Relaxed crystal structures

Ce2CoGe6 (Amm2), relaxed in r2SCAN:
{"group": "Amm2", "cell": {"a": 4.093, "b": 4.035, "c": 21.922}, "sites": [["Ce", "2b", 0.5, 0, 0.168], ["Ce", "2b", 0.5, 0, 0.8387], ["Co", "2a", 0, 0, 0.3933], ["Ge", "2a", 0, 0, 0.2886], ["Ge", "2a", 0, 0, 0.7198], ["Ge", "2a", 0, 0, 0.062], ["Ge", "2a", 0, 0, 0.9487], ["Ge", "2b", 0.5, 0, 0.4483], ["Ge", "2b", 0.5, 0, 0.5611]]}

Ce2Mg3Co2 (Cmmm), relaxed in r2SCAN:
{"group": "Cmmm", "cell": {"a": 3.717, "b": 22.219, "c": 3.553}, "sites": [["Ce", "4j", 0, 0.1819, 0.5], ["Co", "4i", 0, 0.2984, 0], ["Mg", "4i", 0, 0.4205, 0], ["Mg", "2d", 0, 0, 0.5]]}

CeCo2As2 (I4/mmm), relaxed in r2SCAN:
{"group": "I4/mmm", "cell": {"a": 4.065, "c": 10.033}, "sites": [["Ce", "2a", 0, 0, 0], ["Co", "4d", 0, 0.5, 0.25], ["As", "4e", 0, 0, 0.3641]]}

Li7Ce2Co2 (Cmmm), relaxed in r2SCAN:
{"group": "Cmmm", "cell": {"a": 3.622, "b": 35.633, "c": 3.538}, "sites": [["Ce", "4j", 0, 0.2069, 0.5], ["Co", "4i", 0, 0.2795, 0], ["Li", "4i", 0, 0.3575, 0], ["Li", "4j", 0, 0.0932, 0.5], ["Li", "4i", 0, 0.4526, 0], ["Li", "2d", 0, 0, 0.5]]}

Li8CeC (P4/nmm), relaxed in r2SCAN:
{"group": "P4/nmm", "origin": 2, "cell": {"a": 3.597, "c": 31.734}, "sites": [["Ce", "2c", 0.25, 0.25, 0.9599], ["C", "2c", 0.25, 0.25, 0.0347], ["Li", "2c", 0.25, 0.25, 0.1077], ["Li", "2c", 0.25, 0.25, 0.8372], ["Li", "2c", 0.25, 0.25, 0.2124], ["Li", "2c", 0.25, 0.25, 0.7345], ["Li", "2c", 0.25, 0.25, 0.3173], ["Li", "2c", 0.25, 0.25, 0.6305], ["Li", "2c", 0.25, 0.25, 0.4217], ["Li", "2c", 0.25, 0.25, 0.5263]]}

CeMg8C (P4/nmm), relaxed in r2SCAN:
{"group": "P4/nmm", "origin": 2, "cell": {"a": 3.638, "c": 32.837}, "sites": [["Ce", "2c", 0.25, 0.25, 0.9619], ["C", "2c", 0.25, 0.25, 0.0353], ["Mg", "2c", 0.25, 0.25, 0.1049], ["Mg", "2c", 0.25, 0.25, 0.843], ["Mg", "2c", 0.25, 0.25, 0.211], ["Mg", "2c", 0.25, 0.25, 0.7366], ["Mg", "2c", 0.25, 0.25, 0.3157], ["Mg", "2c", 0.25, 0.25, 0.632], ["Mg", "2c", 0.25, 0.25, 0.4208], ["Mg", "2c", 0.25, 0.25, 0.5264]]}

Li8CeC (I4/mmm), relaxed in r2SCAN:
{"group": "I4/mmm", "cell": {"a": 3.559, "c": 31.962}, "sites": [["C", "2a", 0, 0, 0], ["Ce", "2b", 0, 0, 0.5], ["Li", "4e", 0, 0, 0.0685], ["Li", "4e", 0, 0, 0.1719], ["Li", "4e", 0, 0, 0.2757], ["Li", "4e", 0, 0, 0.3781]]}

Li8CeC (C2/m), relaxed in r2SCAN:
{"group": "C2/m", "cell": {"a": 68.008, "b": 3.303, "c": 7.36, "beta": 94.33}, "sites": [["Li", "4i", 0.0609, 0, 0.218], ["Li", "4i", 0.0613, 0, 0.7578], ["Li", "4i", 0.1099, 0, 0.7472], ["Li", "4i", 0.1108, 0, 0.2939], ["Li", "4i", 0.1602, 0, 0.2867], ["Li", "4i", 0.162, 0, 0.8277], ["Li", "4i", 0.2106, 0, 0.8278], ["Li", "4i", 0.2131, 0, 0.3634], ["Li", "4i", 0.261, 0, 0.3694], ["Li", "4i", 0.2642, 0, 0.8999], ["Li", "4i", 0.3115, 0, 0.9112], ["Li", "4i", 0.3153, 0, 0.4358], ["Li", "4i", 0.3621, 0, 0.4527], ["Li", "4i", 0.3667, 0, 0.9699], ["Li", "4i", 0.4131, 0, 0.9921], ["Li", "4i", 0.4185, 0, 0.5012], ["Ce", "4i", 0.4784, 0, 0.5544], ["Ce", "4i", 0.4791, 0, 0.0564], ["C", "4i", 0.0074, 0, 0.1909], ["C", "4i", 0.0071, 0, 0.6878]]}

Li8LaC (C2/m), no spin, relaxed in r2SCAN:
{"group": "C2/m", "cell": {"a": 67.845, "b": 3.444, "c": 3.667, "beta": 94.66}, "sites": [["Li", "4i", 0.064, 0, 0.4798], ["Li", "4i", 0.1128, 0, 0.5457], ["Li", "4i", 0.1626, 0, 0.6176], ["Li", "4i", 0.2125, 0, 0.6927], ["Li", "4i", 0.2624, 0, 0.7689], ["Li", "4i", 0.3125, 0, 0.845], ["Li", "4i", 0.3625, 0, 0.9192], ["Li", "4i", 0.4129, 0, 0.989], ["La", "4i", 0.4773, 0, 0.1199], ["C", "4i", 0.0072, 0, 0.3815]]}
